Relaxed structures: Rh(111) on WO3(−101) (monoclinic tungsten trioxide structure)

The metal film is strained to fit the substrate, and the learned potential PET-MAD placed it. DFT then relaxed the substrate's upper half and the film's two nearest planes, with the rest of the film rigid.

The substrate's slab alone (96 O and 32 W atoms), relaxed in r2SCAN+rVV10:
128
Lattice="0 7.4324 0 -15.2388 0 0 0 0 35.5934" pbc="T T F"
O -11.168 0.102 5.5
O -3.549 0.102 5.5
O -10.736 3.643 5.501
O -3.116 3.643 5.501
W -11.04 0.087 7.182
W -3.421 0.087 7.182
W -10.818 3.783 7.18
W -3.199 3.783 7.18
O -10.7 5.615 7.352
O -3.081 5.615 7.352
O -11.15 1.896 7.521
O -3.531 1.896 7.521
O -9.256 0.184 7.977
O -1.636 0.184 7.977
O -9.154 3.516 8.002
O -1.534 3.516 8.002
O -12.568 3.947 8.006
O -4.948 3.947 8.006
O -12.684 7.19 8.013
O -5.064 7.19 8.013
O -13.097 1.789 9.605
O -5.478 1.789 9.605
O -14.658 3.962 9.605
O -7.039 3.962 9.605
O -14.818 7.053 9.626
O -7.199 7.053 9.626
O -9.336 5.498 9.701
O -1.716 5.498 9.701
W -12.655 3.512 9.832
W -5.035 3.512 9.832
W -9.236 7.284 9.821
W -1.616 7.284 9.821
W -8.735 3.585 9.886
W -1.115 3.585 9.886
W -13.09 7.227 9.907
W -5.47 7.227 9.907
O -10.971 0.192 10.033
O -3.351 0.192 10.033
O -8.686 1.796 10.076
O -1.067 1.796 10.076
O -10.899 3.38 10.058
O -3.28 3.38 10.058
O -12.616 5.517 10.191
O -4.997 5.517 10.191
O -13.131 0.277 11.705
O -5.512 0.277 11.705
O -13.153 3.433 11.713
O -5.533 3.433 11.713
O -8.776 3.978 11.703
O -1.157 3.978 11.703
O -8.792 7.16 11.707
O -1.172 7.16 11.707
O -10.873 0.377 13.228
O -3.254 0.377 13.228
O -10.969 3.509 13.229
O -3.35 3.509 13.229
O -12.62 5.64 13.18
O -5.001 5.64 13.18
O -8.666 1.931 13.272
O -1.046 1.931 13.272
W -8.751 0.159 13.502
W -1.131 0.159 13.502
W -13.065 3.93 13.497
W -5.446 3.93 13.497
W -12.588 0.213 13.574
W -4.968 0.213 13.574
W -9.283 3.876 13.569
W -1.663 3.876 13.569
O -14.785 4.097 13.81
O -7.165 4.099 13.809
O -9.372 5.647 13.771
O -1.752 5.65 13.771
O -14.677 7.222 13.813
O -7.059 7.221 13.814
O -13.039 1.926 13.863
O -5.421 1.926 13.861
O -9.256 0.256 15.363
O -1.623 0.258 15.373
O -9.222 3.451 15.371
O -1.613 3.464 15.369
O -12.54 3.999 15.368
O -4.919 3.991 15.368
O -12.503 7.169 15.365
O -4.891 7.168 15.363
O -13.043 1.822 16.891
O -5.421 1.818 16.898
O -1.725 5.527 17.01
O -9.314 5.591 17
O -14.746 7.112 17.03
O -7.136 7.143 17.041
O -14.681 3.933 17.053
O -7.072 3.962 17.054
W -9.264 0.154 17.219
W -12.566 3.53 17.171
W -4.946 3.531 17.172
W -8.838 3.862 17.234
W -12.989 7.245 17.245
W -1.673 7.321 17.195
W -1.179 3.591 17.255
W -5.375 7.251 17.251
O -1.079 1.8 17.369
O -8.741 1.861 17.387
O -10.831 3.376 17.437
O -3.217 3.358 17.444
O -10.997 0.31 17.473
O -3.372 0.266 17.466
O -12.541 5.527 17.468
O -4.943 5.521 17.462
O -13.073 0.242 19.076
O -5.453 0.215 19.084
O -12.966 3.496 19.062
O -5.347 3.48 19.064
O -8.788 3.909 19.105
O -1.163 3.91 19.104
O -8.883 7.226 19.083
O -1.255 7.253 19.076
O -14.505 5.624 19.559
O -6.884 5.583 19.596
O -14.943 1.912 19.709
O -7.33 1.868 19.665
W -7.211 0.015 19.898
W -14.823 0.078 19.894
W -7.005 3.738 19.89
W -14.615 3.812 19.893
O -6.876 3.734 21.571
O -14.493 3.822 21.575
O -14.9 7.386 21.574
O -7.311 7.382 21.579

The substrate's slab alone (96 O and 32 W atoms), relaxed in r2SCAN+rVV10:
128
Lattice="0 7.4324 0 -15.2388 0 0 0 0 35.5934" pbc="T T F"
O -11.168 0.102 5.5
O -3.549 0.102 5.5
O -10.736 3.643 5.501
O -3.116 3.643 5.501
W -11.04 0.087 7.182
W -3.421 0.087 7.182
W -10.818 3.783 7.18
W -3.199 3.783 7.18
O -10.7 5.615 7.352
O -3.081 5.615 7.352
O -11.15 1.896 7.521
O -3.531 1.896 7.521
O -9.256 0.184 7.977
O -1.636 0.184 7.977
O -9.154 3.516 8.002
O -1.534 3.516 8.002
O -12.568 3.947 8.006
O -4.948 3.947 8.006
O -12.684 7.19 8.013
O -5.064 7.19 8.013
O -13.097 1.789 9.605
O -5.478 1.789 9.605
O -14.658 3.962 9.605
O -7.039 3.962 9.605
O -14.818 7.053 9.626
O -7.199 7.053 9.626
O -9.336 5.498 9.701
O -1.716 5.498 9.701
W -12.655 3.512 9.832
W -5.035 3.512 9.832
W -9.236 7.284 9.821
W -1.616 7.284 9.821
W -8.735 3.585 9.886
W -1.115 3.585 9.886
W -13.09 7.227 9.907
W -5.47 7.227 9.907
O -10.971 0.192 10.033
O -3.351 0.192 10.033
O -8.686 1.796 10.076
O -1.067 1.796 10.076
O -10.899 3.38 10.058
O -3.28 3.38 10.058
O -12.616 5.517 10.191
O -4.997 5.517 10.191
O -13.131 0.277 11.705
O -5.512 0.277 11.705
O -13.153 3.433 11.713
O -5.533 3.433 11.713
O -8.776 3.978 11.703
O -1.157 3.978 11.703
O -8.792 7.16 11.707
O -1.172 7.16 11.707
O -10.873 0.377 13.228
O -3.254 0.377 13.228
O -10.969 3.509 13.229
O -3.35 3.509 13.229
O -12.62 5.64 13.18
O -5.001 5.64 13.18
O -8.666 1.931 13.272
O -1.046 1.931 13.272
W -8.751 0.159 13.502
W -1.131 0.159 13.502
W -13.065 3.93 13.497
W -5.446 3.93 13.497
W -12.588 0.213 13.574
W -4.968 0.213 13.574
W -9.283 3.876 13.569
W -1.663 3.876 13.569
O -14.786 4.099 13.807
O -7.166 4.099 13.807
O -9.372 5.65 13.765
O -1.753 5.65 13.765
O -14.676 7.221 13.807
O -7.056 7.221 13.807
O -13.043 1.924 13.858
O -5.424 1.924 13.858
O -9.24 0.246 15.372
O -1.62 0.246 15.372
O -9.231 3.458 15.368
O -1.612 3.458 15.368
O -12.537 3.981 15.368
O -4.917 3.981 15.368
O -12.506 7.159 15.361
O -4.887 7.159 15.361
O -13.049 1.796 16.89
O -5.43 1.796 16.89
O -9.356 5.507 17.011
O -1.736 5.507 17.011
O -14.75 7.08 17.025
O -7.13 7.08 17.025
O -14.683 3.912 17.051
O -7.063 3.912 17.051
W -12.565 3.501 17.169
W -4.946 3.501 17.169
W -12.994 7.218 17.242
W -5.374 7.218 17.242
W -9.295 7.295 17.193
W -1.676 7.295 17.193
W -8.798 3.563 17.253
W -1.179 3.563 17.253
O -8.69 1.778 17.365
O -1.07 1.778 17.365
O -10.835 3.321 17.441
O -3.216 3.321 17.441
O -10.99 0.252 17.462
O -3.371 0.252 17.462
O -12.542 5.501 17.462
O -4.923 5.501 17.462
O -13.075 0.223 19.069
O -5.456 0.223 19.069
O -12.967 3.477 19.061
O -5.348 3.477 19.061
O -8.783 3.893 19.1
O -1.163 3.893 19.1
O -8.876 7.236 19.074
O -1.257 7.236 19.074
O -14.505 5.61 19.554
O -6.886 5.61 19.554
O -14.943 1.896 19.709
O -7.324 1.896 19.709
W -14.825 0.066 19.892
W -7.206 0.066 19.892
W -14.616 3.8 19.889
W -6.997 3.8 19.889
O -14.495 3.81 21.57
O -6.876 3.81 21.57
O -14.902 7.368 21.571
O -7.283 7.368 21.571

The strained film alone (68 Rh atoms), relaxed in r2SCAN+rVV10:
68
Lattice="0 7.4324 0 -15.2388 0 0 0 0 35.5934" pbc="T T F"
Rh -15.018 0.194 24.039
Rh -2.468 0.631 24.039
Rh -5.158 1.068 24.039
Rh -7.847 1.505 24.039
Rh -10.536 1.942 24.039
Rh -13.225 2.38 24.039
Rh -0.676 2.817 24.039
Rh -3.365 3.254 24.039
Rh -6.054 3.691 24.039
Rh -8.743 4.128 24.039
Rh -11.432 4.566 24.039
Rh -14.121 5.003 24.039
Rh -1.572 5.44 24.039
Rh -4.261 5.877 24.039
Rh -6.95 6.314 24.039
Rh -9.64 6.751 24.039
Rh -12.329 7.189 24.039
Rh -3.951 0.02 26.146
Rh -6.64 0.457 26.146
Rh -9.329 0.894 26.146
Rh -12.018 1.331 26.146
Rh -14.708 1.768 26.146
Rh -2.158 2.206 26.146
Rh -4.847 2.643 26.146
Rh -7.537 3.08 26.146
Rh -10.226 3.517 26.146
Rh -12.915 3.954 26.146
Rh -0.365 4.392 26.146
Rh -3.055 4.829 26.146
Rh -5.744 5.266 26.146
Rh -8.433 5.703 26.146
Rh -11.122 6.14 26.146
Rh -13.811 6.578 26.146
Rh -1.262 7.015 26.146
Rh -10.809 0.286 28.236
Rh -13.498 0.723 28.236
Rh -0.948 1.16 28.236
Rh -3.637 1.598 28.236
Rh -6.327 2.035 28.236
Rh -9.016 2.472 28.236
Rh -11.705 2.909 28.236
Rh -14.394 3.346 28.236
Rh -1.845 3.784 28.236
Rh -4.534 4.221 28.236
Rh -7.223 4.658 28.236
Rh -9.912 5.095 28.236
Rh -12.601 5.532 28.236
Rh -0.052 5.97 28.236
Rh -2.741 6.407 28.236
Rh -5.43 6.844 28.236
Rh -8.119 7.281 28.236
Rh -14.992 0.14 30.423
Rh -2.442 0.577 30.423
Rh -5.131 1.015 30.423
Rh -7.821 1.452 30.423
Rh -10.51 1.889 30.423
Rh -13.199 2.326 30.423
Rh -0.649 2.763 30.423
Rh -3.339 3.201 30.423
Rh -6.028 3.638 30.423
Rh -8.717 4.075 30.423
Rh -11.406 4.512 30.423
Rh -14.095 4.949 30.423
Rh -1.546 5.387 30.423
Rh -4.235 5.824 30.423
Rh -6.924 6.261 30.423
Rh -9.613 6.698 30.423
Rh -12.303 7.135 30.423
